Relaxed structures from a DFT study of these cases:
- an O vacancy with added F near the interface of amorphous Al2O3 on β-Ga2O3(-201)
- an O vacancy near the interface of amorphous Al2O3 on β-Ga2O3(-201)

They can include metastable forms and reference structures, such as a clean host or a free molecule. Learned potentials proposed many of the starting structures, and made any amorphous part.

A periodic cell (Al48Ga60O161, charge +1, net moment 1 μB), relaxed in HSE06:
269
Lattice="10.5862 0 0 0.3246 10.5813 0 0 0 25.3893" pbc="T T T"
Al 0.464 9.939 0.028
Ga 5.971 8.687 0.116
Ga 3.674 6.664 0.215
Ga 7.836 0.147 0.425
Ga 9.876 2.258 0.352
Ga 1.685 4.241 0.434
O 3.371 4.861 0.819
O 5.444 6.949 0.777
O 7.604 9.082 1.033
O 0.985 2.676 1.082
O 0.396 5.519 1.075
O 4.764 9.956 1.107
O 9.594 0.471 1.179
O 3.883 1.911 1.239
O 6.207 4.017 1.158
O 8.39 6.136 1.171
O 6.652 1.434 1.265
O 2.614 7.692 1.297
O 10.486 8.496 1.323
O 1.846 10.43 1.323
O 8.821 3.385 1.426
Ga 6.452 5.892 2.01
Ga 4.338 3.765 2.074
Ga 2.074 1.606 2.229
Ga 1.037 7.192 2.246
Ga 8.688 8.032 2.187
Ga 3.216 9.282 2.159
Ga 5.069 0.796 2.409
Ga 7.269 2.903 2.474
Ga 9.378 4.95 2.478
Ga 10.841 10.113 2.628
O 4.934 5.317 3.115
O 2.761 3.217 3.158
O 7.114 7.369 3.15
O 3.316 0.393 3.3
O 5.505 2.529 3.332
O 9.891 6.719 3.269
O 7.665 4.639 3.363
O 2.068 6.039 3.438
O 4.284 8.198 3.429
O 1.482 8.838 3.417
O 0.619 1.084 3.486
O 9.253 9.458 3.458
O 6.45 10.266 3.522
O 8.316 1.775 3.615
O 10.515 3.937 3.585
Ga 3.783 6.503 3.942
Ga 5.986 8.543 4.01
Ga 10.003 2.27 4.148
Ga 1.656 4.362 4.059
Ga 7.79 0.109 4.158
Ga 9.76 6.881 5.135
Ga 3.199 0.525 5.15
Ga 5.384 2.649 5.182
Ga 7.563 4.769 5.205
Ga 1.388 8.957 5.25
O 4.893 0.969 5.732
O 9.261 5.213 5.745
O 7.07 3.091 5.769
O 0.848 7.288 5.758
O 3.068 9.444 5.767
O 1.498 4.49 5.932
O 3.674 6.611 5.861
O 5.873 8.718 5.905
O 7.691 0.26 6.009
O 2.064 1.711 5.971
O 9.868 2.388 6.005
O 4.237 3.837 5.953
O 6.422 5.968 5.953
O 8.623 8.053 5.975
O 10.804 10.161 6.011
Ga 4.854 5.397 6.921
Ga 1.907 6.235 6.949
Ga 4.109 8.36 6.938
Ga 0.509 1.138 6.984
Ga 8.108 2.029 7.016
Ga 2.674 3.259 6.953
Ga 10.287 4.143 6.986
Ga 7.059 7.493 6.957
Ga 9.239 9.59 6.992
Ga 6.261 10.487 6.974
O 9.311 0.781 8.026
O 6.543 1.456 8.022
O 0.911 2.904 7.992
O 8.73 3.567 8.035
O 3.109 5.032 7.981
O 0.355 5.658 8.009
O 5.285 7.142 7.974
O 2.538 7.782 7.96
O 7.466 9.242 8.011
O 4.728 9.9 7.997
O 1.542 0.073 8.239
O 3.7 2.201 8.204
O 5.892 4.354 8.206
O 8.086 6.434 8.236
O 10.27 8.535 8.254
Ga 5.379 2.682 8.718
Ga 3.242 0.513 8.758
Ga 7.578 4.77 8.799
Ga 9.788 6.847 8.786
Ga 1.394 8.961 8.766
Ga 0.787 3.042 9.842
Ga 2.985 5.162 9.84
Ga 5.187 7.266 9.831
Ga 9.225 0.881 9.873
Ga 7.386 9.348 9.865
O 0.323 1.357 10.418
O 2.481 3.485 10.394
O 4.672 5.608 10.424
O 6.876 7.682 10.432
O 9.055 9.802 10.467
O 3.169 0.644 10.631
O 5.265 2.813 10.597
O 1.29 9.084 10.637
O 10.217 4.209 10.663
O 7.474 4.859 10.679
O 1.846 6.335 10.684
O 9.685 6.971 10.664
O 4.051 8.448 10.654
O 6.295 10.559 10.742
O 8.065 2.012 10.77
Ga 1.382 0.275 11.618
Ga 6.386 1.644 11.567
Ga 3.505 2.438 11.645
Ga 8.678 3.645 11.693
Ga 5.686 4.572 11.697
Ga 0.277 5.747 11.689
Ga 7.906 6.618 11.7
Ga 2.487 7.867 11.67
Ga 10.134 8.701 11.655
Ga 4.672 9.985 11.658
O 1.993 1.81 12.631
O 4.127 3.971 12.639
O 10.713 10.272 12.613
O 4.784 1.195 12.709
O 6.916 3.261 12.731
O 6.336 6.077 12.7
O 8.556 8.178 12.653
O 2.896 9.619 12.673
O 9.12 5.409 12.774
O 0.702 7.532 12.797
O 9.696 2.531 12.867
O 1.302 4.662 12.863
O 5.749 8.938 12.868
O 3.49 6.851 12.962
Ga 9.216 0.834 13.363
Ga 0.814 2.984 13.4
Ga 2.97 5.155 13.462
Ga 5.187 7.29 13.477
Ga 7.446 9.34 13.457
Al 2.79 9.735 14.447
Al 4.683 1.201 14.527
Al 6.908 3.365 14.546
Al 9.151 5.506 14.601
Al 0.57 7.645 14.619
O 6.348 1.706 14.92
O 4.45 10.149 14.924
O 1.291 0.253 15.135
O 8.564 3.883 15.055
O 0.199 5.976 15.117
O 9.059 0.945 15.174
O 0.742 2.909 15.223
O 5.688 4.51 15.211
O 2.165 8.245 15.173
O 2.892 5.04 15.265
O 8.023 6.684 15.315
O 5.358 7.373 15.319
O 7.279 9.509 15.265
O 3.547 2.302 15.36
O 9.985 8.754 15.415
Al 6.45 6.06 15.919
Al 1.86 1.71 16.008
Al 7.308 0.683 16.141
Al 4.067 3.895 16.114
Al 9.653 2.764 16.225
Al 5.558 9.057 16.179
Al 10.498 10.353 16.191
Al 1.377 5.166 16.459
Al 8.47 8.29 16.462
O 5.625 0.152 17.029
O 7.957 2.295 17.008
Al 2.335 8.325 16.986
O 0.089 1.379 17.114
O 10.497 4.18 17.19
O 1.501 6.794 17.346
O 6.758 8.107 17.347
O 3.95 9.061 17.252
O 8.715 10.221 17.258
O 2.671 4.188 17.432
O 6.936 5.257 17.396
O 2.592 1.042 17.545
O 1.039 9.48 17.452
O 5.102 3.52 17.669
O 9.312 7.188 17.718
Al 4.086 0.152 17.914
Al 6.979 3.404 18.084
Al 1.063 0.447 18.295
Al 8.213 5.938 18.376
Al 3.822 4.118 18.737
Al 0.333 7.406 18.712
Al 7.793 0.511 18.859
Al 10.223 4.1 18.925
O 8.47 4.243 18.967
Al 6.627 8.26 19.128
O 6.637 1.903 19.15
O 10.699 5.738 19.565
O 2.107 7.903 19.614
O 4.374 0.439 19.658
O 4.174 5.563 19.67
O 7.481 6.795 19.73
O 4.921 8.338 19.71
O 7.548 9.615 19.727
O 9.146 0.676 19.909
O 0.467 2.863 19.855
O 10.308 8.579 19.928
O 1.165 0.172 19.958
O 3.486 2.932 19.998
Al 3.608 7.175 20.127
Al 5.224 2.062 20.276
Al 1.939 3.059 20.823
Al 1.236 9.103 20.847
Al 4.416 9.711 20.794
Al 10.529 1.267 20.921
Al 9.068 9.589 20.888
O 5.81 3.712 20.963
Al 5.029 5.293 21.345
Al 0.322 5.808 21.317
Al 7.986 6.486 21.407
O 1.663 4.649 21.669
O 9.237 5.225 21.842
O 4.092 6.857 21.805
O 2.917 9.419 21.762
O 8.653 8.018 21.929
O 10.605 10.229 21.928
O 5.414 1.465 21.967
O 1.565 1.819 21.958
O 0.908 7.309 22.003
O 6.406 6.234 22.081
O 5.541 9.315 22.083
O 9.493 2.2 22.248
O 8.149 10.527 22.337
Al 6.161 0.059 22.753
Al 5.606 3.125 22.759
O 4.286 4.396 22.76
Al 5.483 7.642 22.827
Al 8.887 3.725 22.91
Al 9.264 0.639 23.225
Al 2.647 4.754 23.168
O 7.188 3.687 23.491
Al 3.103 9.405 23.554
Al 1.732 1.717 23.681
Al 0.978 7.366 23.735
Al 8.626 8.296 23.675
O 6.917 7.969 23.988
O 3.049 0.527 24.1
O 2.053 3.406 24.149
O 2.194 6.127 24.215
O 9.864 7.041 24.244
O 4.265 8.155 24.186
O 1.528 8.946 24.266
O 0.236 1.024 24.366
O 5.267 2.409 24.404
O 9.74 4.146 24.42
O 9.418 9.725 24.413
O 6.188 10.493 24.503
O 8.259 1.669 24.688
Al 4.484 0.967 25.143
Al 6.813 2.87 25.144
Al 9.581 5.66 25.302

A periodic cell (Al48Ga60O161, charge -1, net moment 1 μB), relaxed in HSE06:
269
Lattice="10.5862 0 0 0.3246 10.5813 0 0 0 25.3893" pbc="T T T"
Al 0.464 9.935 0.028
Ga 5.969 8.688 0.112
Ga 3.674 6.658 0.219
Ga 7.835 0.149 0.42
Ga 9.874 2.252 0.352
Ga 1.686 4.235 0.442
O 3.376 4.854 0.802
O 5.447 6.946 0.758
O 7.61 9.078 1.012
O 0.987 2.664 1.065
O 6.208 4.017 1.15
O 0.402 5.517 1.057
O 4.764 9.957 1.092
O 9.594 0.469 1.167
O 6.654 1.438 1.248
O 3.884 1.909 1.233
O 8.394 6.135 1.157
O 2.61 7.696 1.281
O 10.491 8.499 1.308
O 1.845 10.428 1.313
O 8.812 3.388 1.402
Ga 6.451 5.892 2.009
Ga 4.339 3.765 2.078
Ga 2.073 1.604 2.232
Ga 8.688 8.032 2.184
Ga 3.215 9.279 2.163
Ga 1.04 7.195 2.251
Ga 5.065 0.796 2.416
Ga 7.269 2.904 2.477
Ga 9.376 4.951 2.477
Ga 10.842 10.113 2.629
O 2.755 3.221 3.139
O 4.933 5.319 3.102
O 7.112 7.371 3.132
O 3.314 0.389 3.294
O 5.505 2.527 3.327
O 9.894 6.72 3.257
O 7.665 4.639 3.356
O 2.075 6.034 3.424
O 4.289 8.19 3.412
O 1.485 8.836 3.41
O 9.25 9.46 3.439
O 0.617 1.086 3.473
O 6.456 10.258 3.502
O 8.324 1.768 3.596
O 10.521 3.93 3.563
Ga 3.786 6.499 3.961
Ga 5.987 8.538 4.02
Ga 1.658 4.363 4.071
Ga 7.79 0.107 4.165
Ga 10.005 2.27 4.159
Ga 9.761 6.88 5.138
Ga 3.2 0.521 5.159
Ga 5.385 2.646 5.191
Ga 7.565 4.768 5.21
Ga 1.388 8.953 5.256
O 4.901 0.958 5.718
O 9.27 5.204 5.731
O 0.857 7.277 5.746
O 7.079 3.081 5.754
O 3.074 9.432 5.754
O 4.233 3.837 5.95
O 1.497 4.487 5.937
O 3.674 6.607 5.869
O 5.872 8.714 5.906
O 7.693 0.258 6.006
O 2.064 1.71 5.969
O 9.871 2.386 6.007
O 6.419 5.965 5.951
O 8.621 8.053 5.966
O 10.802 10.162 6
Ga 4.857 5.389 6.938
Ga 0.51 1.133 6.995
Ga 8.109 2.028 7.026
Ga 2.678 3.253 6.968
Ga 10.289 4.144 6.999
Ga 1.904 6.234 6.966
Ga 7.062 7.489 6.965
Ga 4.105 8.357 6.953
Ga 9.241 9.587 6.999
Ga 6.26 10.484 6.984
O 9.316 0.777 8.023
O 6.543 1.453 8.014
O 0.916 2.901 8
O 8.731 3.571 8.033
O 3.11 5.026 7.991
O 0.353 5.66 8.016
O 5.286 7.134 7.981
O 2.533 7.782 7.968
O 7.466 9.236 8.009
O 4.722 9.898 7.997
O 1.547 0.065 8.24
O 3.711 2.192 8.212
O 5.898 4.338 8.215
O 8.091 6.426 8.236
O 10.275 8.526 8.249
Ga 3.243 0.509 8.784
Ga 5.39 2.666 8.761
Ga 7.58 4.766 8.824
Ga 9.786 6.847 8.812
Ga 1.391 8.96 8.793
Ga 5.189 7.257 9.844
Ga 9.219 0.886 9.877
Ga 0.793 3.033 9.855
Ga 2.989 5.151 9.856
Ga 7.378 9.348 9.869
O 0.323 1.347 10.42
O 2.489 3.471 10.407
O 4.679 5.595 10.434
O 6.878 7.677 10.437
O 9.055 9.797 10.454
O 5.277 2.794 10.634
O 3.16 0.637 10.653
O 8.046 2.046 10.713
O 10.223 4.203 10.676
O 7.479 4.865 10.7
O 1.852 6.32 10.711
O 9.689 6.968 10.686
O 4.048 8.437 10.663
O 1.284 9.076 10.66
O 6.263 10.569 10.698
Ga 6.423 1.6 11.608
Ga 1.343 0.268 11.664
Ga 3.51 2.423 11.666
Ga 8.678 3.634 11.694
Ga 5.693 4.56 11.713
Ga 0.274 5.741 11.707
Ga 7.908 6.643 11.743
Ga 2.485 7.863 11.686
Ga 10.11 8.717 11.704
Ga 4.672 9.979 11.658
O 1.984 1.802 12.65
O 10.691 10.29 12.643
O 4.779 1.196 12.731
O 6.911 3.262 12.748
O 4.123 3.968 12.657
O 6.337 6.075 12.718
O 8.533 8.188 12.676
O 2.896 9.611 12.691
O 9.124 5.401 12.798
O 0.707 7.521 12.814
O 9.64 2.486 12.87
O 1.285 4.639 12.886
O 5.778 8.986 12.869
O 3.509 6.856 12.977
Ga 8.986 0.773 13.303
Ga 0.757 2.944 13.39
Ga 7.505 9.574 13.363
Ga 2.961 5.157 13.46
Ga 5.221 7.336 13.462
Al 4.687 1.203 14.537
Al 6.901 3.367 14.547
Al 2.802 9.725 14.455
Al 9.153 5.491 14.615
Al 0.571 7.64 14.618
O 4.456 10.154 14.948
O 6.335 1.727 14.973
O 8.55 3.873 15.084
O 0.199 5.974 15.134
O 1.311 0.235 15.164
O 9.086 0.981 15.191
O 0.74 2.897 15.223
O 5.68 4.51 15.221
O 2.172 8.232 15.175
O 2.886 5.041 15.271
O 8.029 6.666 15.335
O 5.36 7.377 15.316
O 7.284 9.501 15.257
O 3.547 2.301 15.373
O 10 8.754 15.413
Al 6.444 6.064 15.912
Al 1.863 1.71 16.012
Al 7.339 0.656 16.117
Al 4.066 3.897 16.108
Al 9.649 2.709 16.198
Al 5.594 9.06 16.154
Al 10.515 10.362 16.155
Al 8.462 8.304 16.418
Al 1.371 5.156 16.451
Al 2.349 8.312 16.976
O 5.647 0.135 17.057
O 0.114 1.367 17.126
O 7.973 2.258 17.067
O 10.497 4.166 17.183
O 6.764 8.092 17.343
O 3.959 9.046 17.257
O 8.73 10.204 17.254
O 2.666 4.181 17.437
O 6.92 5.256 17.399
O 1.513 6.784 17.354
O 2.608 1.03 17.55
O 1.044 9.452 17.458
O 5.099 3.518 17.676
O 9.313 7.196 17.707
Al 4.098 0.133 17.908
Al 6.979 3.406 18.086
Al 1.079 0.42 18.283
Al 8.203 5.955 18.355
Al 3.819 4.118 18.733
Al 0.327 7.425 18.685
Al 7.796 0.54 18.817
Al 10.218 4.111 18.91
O 8.466 4.266 18.969
Al 6.635 8.279 19.111
O 6.629 1.919 19.169
O 10.704 5.749 19.555
O 2.113 7.913 19.624
O 4.369 0.443 19.659
O 4.173 5.565 19.669
O 7.482 6.811 19.721
O 4.928 8.343 19.708
O 7.548 9.638 19.711
O 9.138 0.69 19.896
O 0.456 2.882 19.862
O 10.307 8.587 19.921
O 1.161 0.18 19.954
O 3.481 2.941 20.005
Al 3.614 7.181 20.117
Al 5.216 2.066 20.275
Al 1.931 3.07 20.82
Al 1.233 9.108 20.842
Al 4.416 9.714 20.789
Al 10.522 1.277 20.904
Al 9.061 9.61 20.866
O 5.805 3.719 20.971
Al 5.027 5.299 21.344
Al 0.321 5.82 21.303
Al 7.987 6.498 21.393
O 1.662 4.66 21.668
O 9.235 5.236 21.83
O 4.096 6.866 21.797
O 2.918 9.43 21.761
O 8.649 8.031 21.92
O 10.601 10.241 21.916
O 5.404 1.473 21.968
O 1.564 1.828 21.955
O 0.903 7.319 21.998
O 6.408 6.241 22.072
O 5.548 9.321 22.073
O 9.491 2.208 22.238
O 8.147 10.542 22.324
Al 6.162 0.068 22.745
Al 5.603 3.131 22.762
O 4.285 4.408 22.764
Al 5.485 7.651 22.82
Al 8.885 3.733 22.9
Al 9.263 0.645 23.218
Al 2.644 4.759 23.169
O 7.188 3.691 23.487
Al 3.104 9.413 23.552
Al 1.731 1.721 23.679
Al 0.978 7.371 23.73
Al 8.627 8.298 23.668
O 6.918 7.973 23.977
O 3.051 0.534 24.095
O 2.052 3.409 24.144
O 2.197 6.138 24.201
O 9.864 7.043 24.234
O 4.27 8.168 24.173
O 1.528 8.952 24.255
O 0.236 1.024 24.354
O 5.27 2.411 24.402
O 9.742 4.157 24.399
O 9.421 9.726 24.397
O 6.19 10.497 24.492
O 8.263 1.667 24.672
Al 4.488 0.966 25.146
Al 6.817 2.87 25.149
Al 9.585 5.66 25.296

A periodic cell (Al48FGa60O161, net moment 1 μB), relaxed in r2SCAN:
270
Lattice="10.5862 0 0 0.3246 10.5813 0 0 0 25.3893" pbc="T T T"
Al 0.463 9.928 0.031
Ga 5.971 8.677 0.126
Ga 3.682 6.652 0.219
Ga 9.88 2.248 0.348
Ga 7.83 0.141 0.42
Ga 1.692 4.228 0.448
O 3.383 4.85 0.811
O 5.451 6.937 0.778
O 7.609 9.071 1.029
O 0.986 2.663 1.08
O 0.403 5.511 1.065
O 4.766 9.949 1.094
O 9.592 0.465 1.175
O 3.884 1.906 1.231
O 6.207 4.015 1.152
O 8.391 6.129 1.155
O 6.655 1.431 1.253
O 2.61 7.691 1.274
O 10.491 8.49 1.303
O 1.85 10.425 1.308
O 8.81 3.383 1.396
Ga 6.46 5.879 2.017
Ga 4.345 3.756 2.08
Ga 2.081 1.596 2.228
Ga 1.042 7.183 2.241
Ga 8.693 8.02 2.184
Ga 3.215 9.271 2.163
Ga 5.07 0.787 2.416
Ga 7.273 2.894 2.478
Ga 9.383 4.943 2.475
Ga 10.845 10.108 2.63
O 4.943 5.304 3.119
O 7.124 7.356 3.149
O 2.766 3.207 3.151
O 3.32 0.38 3.291
O 5.508 2.52 3.325
O 9.898 6.712 3.252
O 7.668 4.633 3.351
O 2.076 6.028 3.419
O 4.291 8.186 3.41
O 1.495 8.828 3.402
O 0.631 1.073 3.484
O 9.262 9.442 3.453
O 6.459 10.252 3.504
O 8.328 1.761 3.594
O 10.523 3.924 3.563
Ga 3.789 6.492 3.949
Ga 5.991 8.53 4.014
Ga 10.012 2.26 4.149
Ga 1.663 4.354 4.063
Ga 7.796 0.097 4.157
Ga 3.195 0.526 5.148
Ga 9.755 6.885 5.125
Ga 5.38 2.651 5.183
Ga 7.559 4.772 5.2
Ga 1.385 8.957 5.243
O 4.895 0.964 5.722
O 9.263 5.211 5.731
O 0.848 7.284 5.745
O 7.073 3.087 5.756
O 3.068 9.44 5.757
O 4.224 3.846 5.928
O 1.49 4.492 5.928
O 6.41 5.975 5.928
O 3.666 6.613 5.858
O 8.611 8.06 5.949
O 5.866 8.72 5.899
O 7.688 0.264 5.999
O 2.057 1.72 5.951
O 9.867 2.39 5.998
O 10.796 10.168 5.981
Ga 4.852 5.394 6.919
Ga 1.904 6.235 6.947
Ga 7.056 7.493 6.95
Ga 4.106 8.358 6.936
Ga 0.507 1.137 6.978
Ga 8.108 2.028 7.011
Ga 2.674 3.259 6.953
Ga 10.288 4.144 6.981
Ga 9.238 9.59 6.982
Ga 6.259 10.486 6.972
O 9.318 0.776 8.011
O 6.549 1.447 8.022
O 0.917 2.9 7.987
O 8.737 3.564 8.032
O 3.111 5.025 7.975
O 0.359 5.654 8.011
O 5.286 7.132 7.968
O 2.54 7.776 7.962
O 7.467 9.235 7.997
O 4.729 9.891 7.997
O 1.539 0.075 8.229
O 3.704 2.202 8.199
O 5.889 4.348 8.199
O 8.082 6.434 8.223
O 10.267 8.535 8.238
Ga 5.387 2.672 8.734
Ga 3.243 0.511 8.752
Ga 7.578 4.766 8.793
Ga 9.785 6.847 8.779
Ga 1.392 8.96 8.759
Ga 0.783 3.051 9.836
Ga 2.976 5.167 9.834
Ga 5.177 7.268 9.825
Ga 9.211 0.899 9.859
Ga 7.368 9.36 9.851
O 0.311 1.367 10.431
O 2.476 3.49 10.411
O 4.662 5.612 10.441
O 6.864 7.691 10.443
O 9.041 9.815 10.466
O 3.147 0.654 10.628
O 5.263 2.816 10.613
O 10.211 4.231 10.646
O 4.027 8.454 10.633
O 1.272 9.097 10.632
O 8.053 2.064 10.711
O 7.463 4.879 10.676
O 1.828 6.35 10.662
O 9.668 6.985 10.659
O 6.245 10.571 10.685
Ga 1.387 0.28 11.602
Ga 6.41 1.617 11.567
Ga 3.514 2.434 11.644
Ga 10.116 8.714 11.639
Ga 4.659 9.988 11.633
Ga 8.671 3.654 11.667
Ga 5.686 4.559 11.695
Ga 0.267 5.763 11.672
Ga 7.898 6.612 11.685
Ga 2.47 7.876 11.652
O 10.735 10.262 12.63
O 4.775 1.187 12.708
O 2 1.809 12.655
O 6.921 3.264 12.733
O 4.134 3.96 12.671
O 6.333 6.066 12.723
O 8.561 8.155 12.67
O 2.893 9.622 12.67
O 9.114 5.407 12.773
O 0.69 7.54 12.788
F 7.59 0.377 12.911
O 9.725 2.587 12.866
O 1.302 4.699 12.861
O 5.694 8.911 12.866
O 3.453 6.856 12.96
Ga 9.393 0.904 13.423
Ga 0.85 3.024 13.396
Ga 2.973 5.157 13.46
Ga 5.147 7.258 13.473
Ga 7.372 9.179 13.505
Al 2.782 9.745 14.437
Al 4.668 1.214 14.513
Al 6.888 3.377 14.534
Al 9.137 5.506 14.592
Al 0.559 7.651 14.601
O 4.441 10.161 14.943
O 6.314 1.738 14.97
O 1.277 0.264 15.137
O 8.543 3.885 15.074
O 0.184 5.983 15.121
O 9.067 0.969 15.199
O 0.735 2.928 15.228
O 5.669 4.525 15.213
O 2.157 8.252 15.168
O 2.883 5.057 15.271
O 8.008 6.695 15.312
O 5.337 7.377 15.323
O 7.265 9.503 15.282
O 3.529 2.313 15.356
O 9.976 8.761 15.414
Al 6.434 6.066 15.923
Al 1.854 1.724 16.012
Al 7.289 0.692 16.145
Al 4.061 3.901 16.104
Al 9.64 2.764 16.232
Al 5.543 9.057 16.186
Al 10.484 10.354 16.213
Al 1.359 5.166 16.45
Al 8.462 8.291 16.464
O 7.96 2.279 17.047
Al 2.332 8.322 16.976
O 5.632 0.143 17.058
O 0.093 1.388 17.131
O 10.475 4.188 17.196
O 1.5 6.79 17.347
O 3.943 9.06 17.264
O 8.716 10.214 17.255
O 2.646 4.173 17.432
O 6.933 5.252 17.398
O 6.747 8.094 17.352
O 2.596 1.048 17.549
O 1.037 9.478 17.46
O 5.093 3.513 17.668
O 9.31 7.186 17.718
Al 4.084 0.154 17.924
Al 6.97 3.404 18.098
Al 1.069 0.449 18.302
Al 8.211 5.935 18.379
Al 3.807 4.111 18.729
Al 0.333 7.409 18.71
Al 7.793 0.524 18.851
Al 10.219 4.098 18.932
O 8.464 4.243 18.99
Al 6.622 8.263 19.131
O 6.626 1.903 19.165
O 10.705 5.738 19.566
O 2.099 7.898 19.621
O 4.367 0.439 19.668
O 4.172 5.558 19.659
O 7.479 6.798 19.732
O 4.915 8.336 19.711
O 7.544 9.622 19.722
O 9.155 0.682 19.894
O 0.473 2.861 19.856
O 10.298 8.579 19.927
O 1.175 0.165 19.965
O 3.486 2.93 20.002
Al 3.604 7.17 20.12
Al 5.215 2.061 20.282
Al 1.942 3.06 20.83
Al 4.411 9.709 20.802
Al 10.534 1.265 20.919
Al 1.23 9.095 20.861
Al 9.06 9.593 20.886
O 5.816 3.713 20.962
Al 5.03 5.29 21.341
Al 0.327 5.812 21.318
Al 7.986 6.488 21.409
O 1.666 4.651 21.674
O 9.24 5.228 21.837
O 4.088 6.852 21.801
O 2.915 9.415 21.771
O 8.646 8.024 21.935
O 10.603 10.229 21.926
O 5.399 1.465 21.973
O 1.573 1.814 21.961
O 0.906 7.321 22.001
O 6.406 6.229 22.081
O 5.552 9.306 22.078
O 9.499 2.202 22.235
O 8.147 10.549 22.313
Al 6.163 0.06 22.748
Al 5.61 3.125 22.766
O 4.289 4.394 22.759
Al 5.482 7.635 22.833
Al 8.893 3.724 22.9
Al 9.259 0.641 23.225
Al 2.651 4.749 23.178
O 7.195 3.694 23.488
Al 3.103 9.402 23.565
Al 1.74 1.71 23.688
Al 0.981 7.362 23.738
Al 8.627 8.276 23.69
O 6.917 7.952 23.994
O 3.059 0.523 24.1
O 2.064 3.396 24.154
O 2.196 6.127 24.209
O 9.868 7.027 24.238
O 4.268 8.153 24.184
O 1.524 8.946 24.26
O 0.238 1.017 24.358
O 5.275 2.408 24.406
O 9.76 4.137 24.402
O 9.413 9.718 24.401
O 6.203 10.489 24.498
O 8.263 1.661 24.669
Al 4.494 0.961 25.148
Al 6.823 2.872 25.151
Al 9.586 5.643 25.297
